Relaxed structures: I4/mmm In(001) on Pmc21 AlInN2(010) [wurtzite (10-10)]

5 cells of In(001) on 3 of AlInN2(010), with [100] along [100]; the film is strained by −0.6% and −2.6% in the plane and +3.7% along its normal. The learned potential PET-MAD placed the film on the substrate, for up to three pairs of terminations. DFT then relaxed up to 6 Å on each side of the interface, with the rest of the substrate held and the rest of the film rigid, and the same atoms of each slab alone.

The interface (Al24In49N48), relaxed in r2SCAN+rVV10:
121
Lattice="3.288 0 0 0 16.1045 0 0 0 48" pbc="T T F"
N 3.288 3.134 7.433
N 3.288 8.502 7.433
N 3.288 13.871 7.433
In 3.286 5.17 7.591
In 3.286 10.538 7.591
In 3.286 15.906 7.591
Al 1.645 2.661 8.216
Al 1.645 8.029 8.216
Al 1.645 13.397 8.216
N 1.642 0.783 8.455
N 1.642 6.151 8.455
N 1.642 11.519 8.455
N 1.643 3.475 9.981
N 1.643 8.843 9.981
N 1.643 14.212 9.981
Al 1.644 5.346 10.196
Al 1.644 10.714 10.196
Al 1.644 16.082 10.196
N 3.287 0.509 11.011
N 3.287 5.878 11.011
N 3.287 11.246 11.011
In 3.287 2.694 11.075
In 3.287 8.062 11.075
In 3.287 13.43 11.075
In 0 5.364 13.106
In 0 10.732 13.106
In 0 16.101 13.106
N 0 3.183 13.186
N 0 8.551 13.186
N 0 13.919 13.186
Al 1.644 2.673 14.049
Al 1.644 8.041 14.049
Al 1.644 13.409 14.049
N 1.644 0.796 14.202
N 1.644 6.164 14.202
N 1.644 11.533 14.202
N 1.644 3.481 15.745
N 1.644 8.849 15.745
N 1.644 14.217 15.745
Al 1.644 5.357 15.898
Al 1.644 10.725 15.898
Al 1.644 16.093 15.898
N 0 0.499 16.761
In 0 2.68 16.841
N 0 5.867 16.761
In 0 8.048 16.841
N 0 11.235 16.761
In 0 13.416 16.841
N 0 3.183 18.948
In 0 5.364 18.868
N 0 8.551 18.948
In 0 10.732 18.868
N 0 13.919 18.948
In 0 16.101 18.868
Al 1.644 2.673 19.811
Al 1.644 8.041 19.811
Al 1.644 13.409 19.811
N 1.644 0.796 19.964
N 1.644 6.164 19.964
N 1.644 11.533 19.964
N 1.644 3.481 21.507
N 1.644 8.849 21.507
N 1.644 14.217 21.507
Al 1.644 5.357 21.66
Al 1.644 10.725 21.66
Al 1.644 16.093 21.66
N 0 0.499 22.523
N 0 5.867 22.523
N 0 11.235 22.523
In 0 2.68 22.603
In 0 8.048 22.603
In 0 13.416 22.603
In 0.001 0.006 24.625
In 0.001 5.371 24.633
In 0.001 10.72 24.615
N 0.001 3.193 24.712
N 0.001 8.544 24.712
N 0.001 13.932 24.699
Al 1.645 13.409 25.541
Al 1.645 2.683 25.573
Al 1.645 8.031 25.579
N 1.645 0.808 25.71
N 1.645 6.157 25.733
N 1.645 11.534 25.686
N 1.645 14.232 27.239
N 1.645 3.494 27.284
N 1.645 8.846 27.275
Al 1.645 0.008 27.407
Al 1.645 5.382 27.449
Al 1.645 10.726 27.38
N 0.001 11.251 28.205
N 0.001 0.518 28.256
N 0.001 5.896 28.306
In 0.001 13.423 28.337
In 0.001 2.702 28.404
In 0.001 8.093 28.438
In 0.001 0.048 30.423
In 3.287 10.815 30.371
In 0 5.529 30.508
In 1.644 13.475 31.047
In 1.645 2.787 31.167
In 1.641 8.138 31.358
In 0.001 0.793 33.439
In 0.004 10.18 33.432
In 0 4.117 33.536
In 0.002 13.617 33.631
In 1.646 2.404 35.841
In 1.646 5.625 35.841
In 1.646 8.846 35.841
In 1.646 12.067 35.841
In 1.646 15.288 35.841
In 0.002 0.785 38.243
In 0.002 4.006 38.243
In 0.002 7.227 38.243
In 0.002 10.448 38.243
In 0.002 13.669 38.243
In 1.646 2.4 40.657
In 1.646 5.621 40.657
In 1.646 8.841 40.657
In 1.646 12.062 40.657
In 1.646 15.283 40.657

The strained slab of I4/mmm In(001) alone (In25), relaxed in r2SCAN+rVV10:
25
Lattice="3.288 0 0 0 16.1045 0 0 0 23.04" pbc="T T F"
In 1.653 2.385 6.651
In 1.653 5.606 6.651
In 1.653 8.827 6.651
In 1.653 12.048 6.651
In 1.653 15.269 6.651
In 0.01 0.775 9.127
In 0.01 3.995 9.127
In 0.01 7.216 9.127
In 0.01 10.437 9.127
In 0.01 13.658 9.127
In 1.655 2.387 11.519
In 1.655 5.608 11.519
In 1.655 8.829 11.519
In 1.655 12.049 11.519
In 1.655 15.27 11.519
In 0.011 0.767 13.922
In 0.011 3.989 13.922
In 0.011 7.209 13.922
In 0.011 10.43 13.922
In 0.011 13.651 13.922
In 1.655 2.382 16.335
In 1.655 5.603 16.335
In 1.655 8.824 16.335
In 1.655 12.045 16.335
In 1.655 15.266 16.335
